Relaxed point defects in Ca4Sb2Te (I-42d)

Each is one defect in a periodic cell, named by the atoms that it adds and removes. Nearby atoms may have rearranged, and its site needn't be the most stable one. Unless it was free, the lattice is the bulk crystal's, which may come from another functional.

O in place of one Sb atom (Ca32OSb15Te8, charge +1), loosely relaxed in r2SCAN+rVV10:
56
Lattice="0 -9.441 9.435 9.441 0 9.435 -9.441 0 9.435" pbc="T T T"
Ca -0.707 -1.717 2.872
Sb -1.245 -2.342 5.879
Ca 1.707 -0.69 6.469
Te 4.711 -0.098 7.138
Ca -4.035 -3.105 7.587
Sb 2.348 -3.618 8.312
Ca 0.447 -6.329 8.737
Ca -0.722 -3.062 8.871
Te 0.125 -0.054 9.414
Te 0.108 -9.349 9.49
Ca -6.328 -0.996 9.877
Ca 3.14 -0.788 9.995
Sb -3.437 -2.419 10.609
Sb 6.014 -2.377 10.57
O 4.164 -6.185 10.87
Ca -3.104 -5.481 11.244
Ca -6.374 -4.098 11.27
Ca 3.22 -4.135 11.268
Te 0.086 -4.847 11.734
Ca -0.67 -1.731 12.335
Ca 0.405 -7.886 12.439
Ca 3.956 -7.395 12.813
Sb -7.078 -1.051 12.837
Sb -2.533 -8.23 12.995
Sb 2.379 -1.254 12.999
Ca 5.425 -1.642 13.542
Ca -4.064 -1.516 13.582
Ca -5.507 -7.682 13.783
Te -4.74 -4.619 14.098
Te 4.711 -4.681 14.182
Ca 7.778 -5.428 14.64
Ca -1.699 -5.425 14.677
Ca -7.777 -4.082 14.728
Ca 1.62 -4.011 14.663
Sb 1.209 -7.083 15.264
Sb -1.255 -2.356 15.315
Ca -1.665 -8.728 15.94
Ca 1.609 -0.707 15.968
Te -4.799 -9.299 16.792
Ca 3.972 -6.483 16.913
Ca -4.03 -3.155 16.974
Sb 6.964 -5.96 17.634
Sb -2.322 -6.014 17.679
Sb 2.338 -3.546 17.668
Ca -5.395 -6.396 18.048
Ca 0.753 -6.394 18.313
Ca -0.714 -3.076 18.314
Ca -2.811 -8.894 19.363
Ca 6.349 -8.751 19.365
Sb 3.491 -7.119 20.041
Ca -3.096 -5.451 20.633
Te 0.02 -4.737 21.267
Ca 0.724 -7.841 21.725
Sb -2.439 -8.181 22.322
Sb 1.129 -7.116 24.743
Ca -1.735 -8.731 25.333

O in place of one Sb atom (Ca32OSb15Te8, charge -1), loosely relaxed in r2SCAN+rVV10:
56
Lattice="0 -9.441 9.435 9.441 0 9.435 -9.441 0 9.435" pbc="T T T"
Ca -0.745 -1.724 2.868
Sb -1.252 -2.36 5.887
Ca 1.676 -0.717 6.468
Te 4.695 -0.125 7.148
Ca -4.058 -3.1 7.598
Sb 2.325 -3.624 8.313
Ca 0.519 -6.442 8.817
Ca -0.724 -3.099 8.878
Te 0.066 -0.05 9.403
Te 9.368 -0.028 9.407
Ca -6.396 -0.766 9.919
Ca 3.099 -0.761 9.968
Sb -3.461 -2.403 10.603
Sb 5.979 -2.335 10.583
O 4.351 -5.889 10.935
Ca -3.106 -5.46 11.242
Ca -6.367 -4.024 11.235
Ca 3.236 -4.013 11.292
Te 0.057 -4.816 11.75
Ca 0.511 -7.922 12.314
Ca -0.715 -1.716 12.325
Ca 3.946 -7.364 12.525
Sb -7.139 -1.214 12.891
Sb -2.488 -8.214 12.961
Sb 2.347 -1.238 12.976
Ca 5.401 -1.615 13.599
Ca -4.103 -1.493 13.579
Ca -5.489 -7.678 13.796
Te -4.729 -4.62 14.065
Te 4.699 -4.671 14.221
Ca -1.688 -5.45 14.653
Ca 7.772 -5.445 14.655
Ca -7.777 -4.084 14.717
Ca 1.61 -4.024 14.66
Sb 1.201 -7.11 15.229
Sb -1.282 -2.378 15.293
Ca -1.686 -8.741 15.927
Ca 1.613 -0.715 15.963
Te -4.761 -9.405 16.609
Ca 3.978 -6.49 16.867
Ca -4.077 -3.225 16.981
Sb 6.99 -5.977 17.647
Sb -2.354 -6.031 17.659
Sb 2.311 -3.507 17.661
Ca -5.442 -6.525 18.307
Ca 0.738 -6.389 18.278
Ca -0.755 -3.086 18.29
Ca -2.914 -8.873 19.367
Ca 6.31 -8.734 19.365
Sb 3.467 -7.097 20.025
Ca -2.985 -5.339 20.645
Te 0.053 -4.746 21.257
Ca 0.712 -7.84 21.727
Sb -2.433 -8.178 22.333
Sb 1.115 -7.124 24.742
Ca -1.737 -8.76 25.348

O in place of one Sb atom (Ca32OSb15Te8, charge -3), loosely relaxed in r2SCAN+rVV10:
56
Lattice="0 -9.441 9.435 9.441 0 9.435 -9.441 0 9.435" pbc="T T T"
Ca -0.713 -1.623 2.888
Sb -1.231 -2.326 5.893
Ca 1.696 -0.674 6.48
Te -4.738 -0.017 7.004
Te 4.732 -0.119 7.183
Ca -4.046 -3.097 7.604
Sb 2.283 -3.519 8.293
Ca 0.568 -6.316 8.932
Ca -0.735 -3.016 8.904
Te -0.019 -9.386 9.433
Ca -6.245 -0.635 9.922
Ca 3.118 -0.734 9.982
Sb -3.462 -2.4 10.613
Sb 6.003 -2.29 10.621
Ca 3.099 -4.069 11.241
Ca -6.351 -3.928 11.218
Ca -3.113 -5.43 11.273
Te -0.078 -4.685 11.836
Ca 0.544 -7.739 12.332
Ca 3.983 -7.563 12.297
Ca -0.735 -1.648 12.354
Sb -7.095 -1.129 12.885
Sb -2.451 -8.174 12.988
Sb 2.346 -1.237 12.959
Ca 5.4 -1.609 13.618
Ca -4.06 -1.503 13.658
Ca -5.462 -7.662 13.768
Te 4.72 -4.715 14.12
Te -4.736 -4.601 14.101
Ca -1.691 -5.387 14.697
Ca 7.793 -5.426 14.695
Ca -7.769 -4.035 14.727
Ca 1.641 -4.027 14.652
Sb 1.18 -7.077 15.294
Sb -1.272 -2.336 15.335
Sb -8.259 -7.087 15.381
Ca -1.662 -8.689 15.977
Ca 1.63 -0.705 15.958
Ca 4.003 -6.487 16.818
Ca -4.103 -3.287 17.129
Sb 2.329 -3.476 17.642
Sb -2.341 -5.988 17.705
Sb 7.004 -5.946 17.666
Ca -5.419 -6.739 18.258
Ca 0.745 -6.327 18.304
Ca -0.719 -2.991 18.31
Te 0.097 -9.425 18.873
Ca -2.932 -8.836 19.442
Ca 6.35 -8.689 19.394
O -5.005 -8.326 19.716
Sb 3.477 -7.044 20.03
Ca -2.931 -5.261 20.682
Te 0.081 -4.699 21.313
Ca 0.726 -7.803 21.771
Sb -2.377 -8.148 22.416
Ca -1.686 -8.719 25.417

O in place of one Sb atom (Ca32OSb15Te8, charge -2, atomic moments summing to 0.3 μB), loosely relaxed in r2SCAN+rVV10:
56
Lattice="0 -9.441 9.435 9.441 0 9.435 -9.441 0 9.435" pbc="T T T"
Ca -0.713 -1.612 2.892
Sb -1.231 -2.33 5.893
Ca 1.694 -0.665 6.485
Te -4.731 -0.026 7.01
Te 4.725 -0.108 7.186
Ca -4.041 -3.104 7.606
Sb 2.306 -3.54 8.311
Ca 0.562 -6.319 8.919
Ca -0.732 -3.02 8.906
Te -0.012 -9.404 9.437
Ca -6.227 -0.631 9.92
Ca 3.115 -0.73 9.987
Sb -3.464 -2.397 10.612
Sb 6 -2.308 10.614
Ca -6.342 -3.935 11.221
Ca -3.112 -5.428 11.265
Ca 3.091 -4.069 11.271
Te -0.085 -4.67 11.832
Ca 0.555 -7.721 12.328
Ca 3.989 -7.567 12.313
Ca -0.738 -1.631 12.35
Sb -7.092 -1.118 12.889
Sb -2.447 -8.175 12.983
Sb 2.341 -1.244 12.961
Ca 5.4 -1.622 13.611
Ca -4.062 -1.498 13.651
Ca -5.458 -7.666 13.767
Te 4.72 -4.727 14.119
Te -4.732 -4.597 14.093
Ca -1.696 -5.393 14.703
Ca 7.8 -5.417 14.707
Ca -7.761 -4.03 14.732
Ca 1.635 -4.033 14.65
Sb 1.158 -7.076 15.305
Sb -1.272 -2.336 15.328
Sb -8.25 -7.083 15.375
Ca -1.66 -8.703 15.973
Ca 1.63 -0.706 15.961
Ca 3.987 -6.482 16.835
Ca -4.091 -3.253 17.082
Sb 2.332 -3.484 17.642
Sb -2.369 -5.985 17.719
Sb 7 -5.95 17.668
Ca -5.447 -6.744 18.223
Ca 0.74 -6.339 18.319
Ca -0.721 -3.005 18.302
Te 0.089 -9.436 18.873
Ca -2.942 -8.835 19.438
Ca 6.346 -8.704 19.395
O -5.015 -8.295 19.717
Sb 3.48 -7.05 20.033
Ca -2.911 -5.269 20.701
Te 0.085 -4.682 21.297
Ca 0.737 -7.8 21.772
Sb -2.369 -8.133 22.409
Ca -1.682 -8.719 25.412

O in place of one Sb atom (Ca32OSb15Te8, atomic moments summing to 0.3 μB), loosely relaxed in r2SCAN+rVV10:
56
Lattice="0 -9.441 9.435 9.441 0 9.435 -9.441 0 9.435" pbc="T T T"
Ca -0.722 -1.727 2.874
Sb -1.24 -2.356 5.888
Ca 1.695 -0.707 6.472
Te 4.707 -0.119 7.148
Ca -4.046 -3.102 7.6
Sb 2.345 -3.635 8.316
Ca 0.493 -6.4 8.78
Ca -0.716 -3.089 8.877
Te -0.001 -9.425 9.449
Te 0.1 -0.056 9.41
Ca -6.362 -0.849 9.899
Ca 3.123 -0.772 9.982
Sb -3.445 -2.412 10.609
Sb 6.002 -2.351 10.581
O 4.285 -5.999 10.927
Ca -3.1 -5.47 11.247
Ca -6.364 -4.051 11.249
Ca 3.251 -4.05 11.291
Te 0.087 -4.837 11.746
Ca -0.69 -1.726 12.33
Ca 0.468 -7.913 12.375
Ca 3.956 -7.372 12.665
Sb -7.1 -1.146 12.873
Sb -2.5 -8.221 12.981
Sb 2.365 -1.246 12.986
Ca 5.417 -1.623 13.585
Ca -4.075 -1.509 13.586
Ca -5.495 -7.678 13.792
Te -4.729 -4.621 14.078
Te 4.711 -4.676 14.214
Ca -1.689 -5.442 14.671
Ca 7.781 -5.438 14.654
Ca -7.77 -4.089 14.721
Ca 1.62 -4.019 14.667
Sb 1.213 -7.099 15.243
Sb -1.265 -2.372 15.302
Ca -1.667 -8.739 15.935
Ca 1.612 -0.715 15.963
Te -4.769 -9.364 16.673
Ca 3.981 -6.488 16.894
Ca -4.051 -3.201 16.98
Sb 6.985 -5.973 17.645
Sb -2.34 -6.032 17.675
Sb 2.325 -3.517 17.669
Ca -5.419 -6.478 18.21
Ca 0.751 -6.39 18.294
Ca -0.733 -3.08 18.303
Ca -2.862 -8.892 19.364
Ca 6.328 -8.742 19.371
Sb 3.481 -7.107 20.037
Ca -3.021 -5.382 20.649
Te 0.047 -4.744 21.264
Ca 0.718 -7.842 21.725
Sb -2.439 -8.179 22.329
Sb 1.118 -7.126 24.742
Ca -1.735 -8.752 25.343

O in place of one Sb atom (Ca32OSb15Te8, charge +1), relaxed in HSE06:
56
Lattice="0 -9.441 9.435 9.441 0 9.435 -9.441 0 9.435" pbc="T T T"
Ca -0.712 -1.726 2.874
Sb -1.252 -2.342 5.875
Ca 1.706 -0.674 6.467
Te 4.714 -0.099 7.15
Ca -4.044 -3.107 7.606
Sb 2.339 -3.61 8.316
Ca 0.43 -6.327 8.721
Ca -0.727 -3.048 8.865
Te 0.139 -0.049 9.423
Te 0.114 -9.345 9.505
Ca -6.331 -1.015 9.869
Ca 3.139 -0.788 10.005
Sb -3.434 -2.425 10.616
Sb 6.019 -2.377 10.557
O 4.162 -6.188 10.865
Ca -3.108 -5.481 11.234
Ca -6.377 -4.107 11.261
Ca 3.221 -4.138 11.264
Te 0.083 -4.845 11.733
Ca -0.673 -1.73 12.34
Ca 0.39 -7.883 12.456
Ca 3.972 -7.386 12.815
Sb -7.078 -1.051 12.834
Sb -2.54 -8.225 12.998
Sb 2.375 -1.263 12.998
Ca 5.421 -1.645 13.517
Ca -4.059 -1.515 13.58
Ca -5.511 -7.674 13.77
Te -4.738 -4.613 14.097
Te 4.711 -4.669 14.193
Ca 7.774 -5.427 14.635
Ca -1.7 -5.423 14.686
Ca -7.774 -4.097 14.736
Ca 1.619 -4.01 14.669
Sb 1.215 -7.075 15.263
Sb -1.26 -2.355 15.314
Ca -1.651 -8.732 15.934
Ca 1.611 -0.707 15.966
Te -4.791 -9.292 16.806
Ca 3.97 -6.48 16.915
Ca -4.035 -3.161 16.976
Sb 6.957 -5.967 17.627
Sb -2.321 -6.031 17.681
Sb 2.33 -3.545 17.665
Ca -5.382 -6.377 18.043
Ca 0.747 -6.388 18.304
Ca -0.712 -3.08 18.307
Ca -2.785 -8.913 19.373
Ca 6.347 -8.753 19.376
Sb 3.48 -7.122 20.033
Ca -3.085 -5.444 20.633
Te 0.028 -4.739 21.274
Ca 0.723 -7.839 21.733
Sb -2.431 -8.177 22.319
Sb 1.128 -7.122 24.741
Ca -1.736 -8.736 25.319

O in place of one Sb atom (Ca32OSb15Te8, atomic moments summing to 0.2 μB), loosely relaxed in HSE06:
56
Lattice="0 -9.441 9.435 9.441 0 9.435 -9.441 0 9.435" pbc="T T T"
Ca -0.73 -1.733 2.877
Sb -1.246 -2.356 5.882
Ca 1.695 -0.697 6.465
Te 4.71 -0.124 7.161
Ca -4.051 -3.098 7.614
Sb 2.331 -3.629 8.321
Ca 0.473 -6.399 8.756
Ca -0.719 -3.079 8.865
Te 0.115 -0.052 9.413
Te 0.001 -9.424 9.46
Ca -6.378 -0.884 9.892
Ca 3.121 -0.77 9.989
Sb -3.438 -2.415 10.615
Sb 6.005 -2.346 10.573
O 4.282 -5.996 10.929
Ca -3.1 -5.472 11.239
Ca -6.368 -4.058 11.244
Ca 3.252 -4.047 11.289
Te 0.088 -4.839 11.74
Ca -0.684 -1.728 12.334
Ca 0.444 -7.912 12.399
Ca 3.97 -7.357 12.676
Sb -7.113 -1.147 12.863
Sb -2.514 -8.219 12.982
Sb 2.365 -1.253 12.984
Ca 5.412 -1.623 13.57
Ca -4.083 -1.503 13.583
Ca -5.495 -7.674 13.783
Te -4.72 -4.615 14.077
Te 4.718 -4.662 14.228
Ca -1.687 -5.445 14.67
Ca 7.78 -5.437 14.661
Ca -7.763 -4.094 14.727
Ca 1.623 -4.019 14.669
Sb 1.217 -7.092 15.248
Sb -1.275 -2.374 15.302
Ca -1.659 -8.745 15.926
Ca 1.615 -0.717 15.957
Te -4.765 -9.358 16.691
Ca 3.983 -6.49 16.893
Ca -4.06 -3.212 16.99
Sb 6.977 -5.976 17.644
Sb -2.332 -6.045 17.668
Sb 2.32 -3.52 17.664
Ca -5.405 -6.453 18.21
Ca 0.746 -6.387 18.288
Ca -0.73 -3.083 18.299
Ca -2.823 -8.903 19.367
Ca 6.328 -8.742 19.379
Sb 3.474 -7.107 20.028
Ca -3.014 -5.376 20.643
Te 0.048 -4.747 21.276
Ca 0.721 -7.842 21.73
Sb -2.428 -8.177 22.326
Sb 1.121 -7.133 24.736
Ca -1.736 -8.754 25.338

O in place of one Sb atom (Ca32OSb15Te8, charge -1), relaxed in HSE06:
56
Lattice="0 -9.441 9.435 9.441 0 9.435 -9.441 0 9.435" pbc="T T T"
Ca -0.748 -1.732 2.877
Sb -1.259 -2.362 5.884
Ca 1.671 -0.704 6.46
Te 4.697 -0.135 7.159
Ca -4.063 -3.095 7.611
Sb 2.312 -3.611 8.313
Ca 0.507 -6.444 8.792
Ca -0.728 -3.091 8.866
Te 0.08 -0.049 9.407
Te 9.358 -0.032 9.416
Ca -6.409 -0.777 9.922
Ca 3.096 -0.757 9.975
Sb -3.454 -2.413 10.611
Sb 5.988 -2.323 10.574
O 4.351 -5.878 10.94
Ca -3.105 -5.463 11.234
Ca -6.372 -4.028 11.227
Ca 3.241 -4.004 11.289
Te 0.059 -4.813 11.748
Ca 0.5 -7.926 12.338
Ca -0.717 -1.711 12.329
Ca 3.954 -7.351 12.527
Sb -7.144 -1.231 12.892
Sb -2.494 -8.212 12.963
Sb 2.344 -1.244 12.972
Ca 5.396 -1.617 13.587
Ca -4.105 -1.488 13.572
Ca -5.489 -7.673 13.784
Te -4.723 -4.613 14.06
Te 4.708 -4.663 14.238
Ca -1.687 -5.451 14.656
Ca 7.775 -5.444 14.666
Ca -7.774 -4.093 14.722
Ca 1.613 -4.023 14.667
Sb 1.202 -7.099 15.232
Sb -1.292 -2.38 15.29
Ca -1.675 -8.749 15.921
Ca 1.61 -0.716 15.953
Te -4.758 -9.405 16.609
Ca 3.978 -6.494 16.87
Ca -4.084 -3.237 16.991
Sb 6.985 -5.982 17.646
Sb -2.345 -6.044 17.654
Sb 2.307 -3.503 17.659
Ca -5.435 -6.506 18.313
Ca 0.734 -6.387 18.268
Ca -0.751 -3.092 18.282
Ca -2.882 -8.892 19.369
Ca 6.306 -8.732 19.374
Sb 3.458 -7.096 20.019
Ca -2.976 -5.328 20.638
Te 0.055 -4.751 21.265
Ca 0.709 -7.842 21.73
Sb -2.427 -8.169 22.333
Sb 1.115 -7.133 24.732
Ca -1.737 -8.764 25.342

O in place of one Sb atom (Ca32OSb15Te8, charge -2, atomic moments summing to 0.2 μB), relaxed in HSE06:
56
Lattice="0 -9.441 9.435 9.441 0 9.435 -9.441 0 9.435" pbc="T T T"
Ca -0.715 -1.612 2.896
Sb -1.233 -2.328 5.893
Ca 1.699 -0.656 6.479
Te -4.727 -0.033 7.001
Te 4.729 -0.113 7.195
Ca -4.049 -3.102 7.61
Sb 2.297 -3.528 8.308
Ca 0.552 -6.319 8.898
Ca -0.734 -3.013 8.901
Te -0.009 -9.405 9.442
Ca -6.222 -0.638 9.923
Ca 3.112 -0.732 9.99
Sb -3.455 -2.404 10.615
Sb 6.002 -2.306 10.609
Ca -6.343 -3.937 11.216
Ca -3.117 -5.429 11.261
Ca 3.069 -4.061 11.261
Te -0.096 -4.664 11.84
Ca 4.006 -7.586 12.305
Ca 0.544 -7.72 12.35
Ca -0.738 -1.629 12.362
Sb -7.098 -1.133 12.89
Sb -2.455 -8.172 12.978
Sb 2.341 -1.249 12.959
Ca 5.395 -1.626 13.6
Ca -4.069 -1.492 13.64
Ca -5.456 -7.66 13.767
Te 4.72 -4.72 14.125
Te -4.729 -4.59 14.094
Ca -1.698 -5.389 14.703
Ca 7.801 -5.413 14.717
Ca -7.757 -4.038 14.74
Ca 1.63 -4.028 14.664
Sb 1.158 -7.069 15.31
Sb -1.286 -2.331 15.332
Sb -8.252 -7.09 15.373
Ca -1.659 -8.703 15.956
Ca 1.632 -0.709 15.951
Ca 3.986 -6.482 16.839
Ca -4.096 -3.259 17.087
Sb 2.326 -3.479 17.647
Sb -2.355 -5.986 17.709
Sb 6.997 -5.956 17.671
Ca -5.43 -6.749 18.233
Ca 0.738 -6.338 18.311
Ca -0.723 -3.005 18.299
Te 0.093 -9.432 18.878
Ca -2.931 -8.841 19.44
Ca 6.344 -8.707 19.398
O -5.011 -8.307 19.711
Sb 3.473 -7.05 20.033
Ca -2.885 -5.261 20.687
Te 0.094 -4.684 21.303
Ca 0.741 -7.799 21.783
Sb -2.357 -8.124 22.412
Ca -1.684 -8.721 25.41

O in place of one Sb atom (Ca32OSb15Te8, charge -3), loosely relaxed in HSE06:
56
Lattice="0 -9.441 9.435 9.441 0 9.435 -9.441 0 9.435" pbc="T T T"
Ca -0.719 -1.625 2.894
Sb -1.237 -2.325 5.893
Ca 1.699 -0.665 6.478
Te -4.723 -0.027 6.994
Te 4.736 -0.121 7.192
Ca -4.052 -3.092 7.618
Sb 2.272 -3.499 8.292
Ca 0.557 -6.324 8.905
Ca -0.739 -3.012 8.895
Te -0.031 -9.4 9.435
Ca -6.248 -0.634 9.924
Ca 3.115 -0.732 9.986
Sb -3.453 -2.411 10.621
Sb 6.009 -2.277 10.613
Ca 3.084 -4.059 11.242
Ca -6.353 -3.928 11.215
Ca -3.118 -5.428 11.268
Te -0.096 -4.678 11.833
Ca 0.535 -7.74 12.348
Ca 4.008 -7.574 12.285
Ca -0.735 -1.646 12.364
Sb -7.108 -1.143 12.887
Sb -2.466 -8.169 12.981
Sb 2.344 -1.238 12.958
Ca 5.395 -1.616 13.604
Ca -4.073 -1.49 13.646
Ca -5.467 -7.656 13.771
Te 4.725 -4.703 14.145
Te -4.729 -4.591 14.104
Ca -1.686 -5.384 14.693
Ca 7.792 -5.419 14.707
Ca -7.765 -4.043 14.735
Ca 1.639 -4.027 14.654
Sb 1.188 -7.074 15.296
Sb -1.284 -2.332 15.333
Sb -8.269 -7.091 15.367
Ca 1.632 -0.702 15.948
Ca -1.651 -8.692 15.956
Ca 4.001 -6.49 16.824
Ca -4.109 -3.295 17.144
Sb 2.322 -3.471 17.645
Sb -2.318 -5.996 17.69
Sb 6.996 -5.949 17.67
Ca -5.401 -6.751 18.266
Ca 0.749 -6.331 18.296
Ca -0.725 -2.993 18.301
Te 0.1 -9.423 18.881
Ca 6.348 -8.69 19.393
Ca -2.918 -8.845 19.454
O -4.997 -8.341 19.709
Sb 3.471 -7.042 20.032
Ca -2.913 -5.253 20.667
Te 0.089 -4.7 21.318
Ca 0.729 -7.803 21.78
Sb -2.356 -8.143 22.431
Ca -1.687 -8.722 25.424
